Relaxed crystal structures

Sb2Te (Cmcm), relaxed in r2SCAN+D4:
{"group": "Cmcm", "cell": {"a": 4.232, "b": 8.039, "c": 11.633}, "sites": [["Te", "4c", 0, 0.4151, 0.25], ["Sb", "8f", 0, 0.1745, 0.0687]]}

As2Te (P2/c), relaxed in r2SCAN+D4:
{"group": "P2/c", "cell": {"a": 5.326, "b": 5.174, "c": 6.972, "beta": 107.91}, "sites": [["As", "4g", 0.1427, 0.8707, 0.136], ["Te", "2f", 0.5, 0.233, 0.25]]}

SbAsTe (Pc), relaxed in r2SCAN+D4:
{"group": "Pc", "cell": {"a": 5.653, "b": 4.53, "c": 7.316, "beta": 103.95}, "sites": [["As", "2a", 0.16, 0.8173, 0.135], ["Sb", "2a", 0.8894, 0.7975, 0.3994], ["Te", "2a", 0.5088, 0.21, 0.2646]]}

GeTe2 (Pc), relaxed in r2SCAN+D4:
{"group": "Pc", "cell": {"a": 5.793, "b": 4.399, "c": 7.547, "beta": 103.75}, "sites": [["Te", "2a", 0.155, 0.8365, 0.125], ["Ge", "2a", 0.8719, 0.7881, 0.3786], ["Te", "2a", 0.5524, 0.2345, 0.276]]}
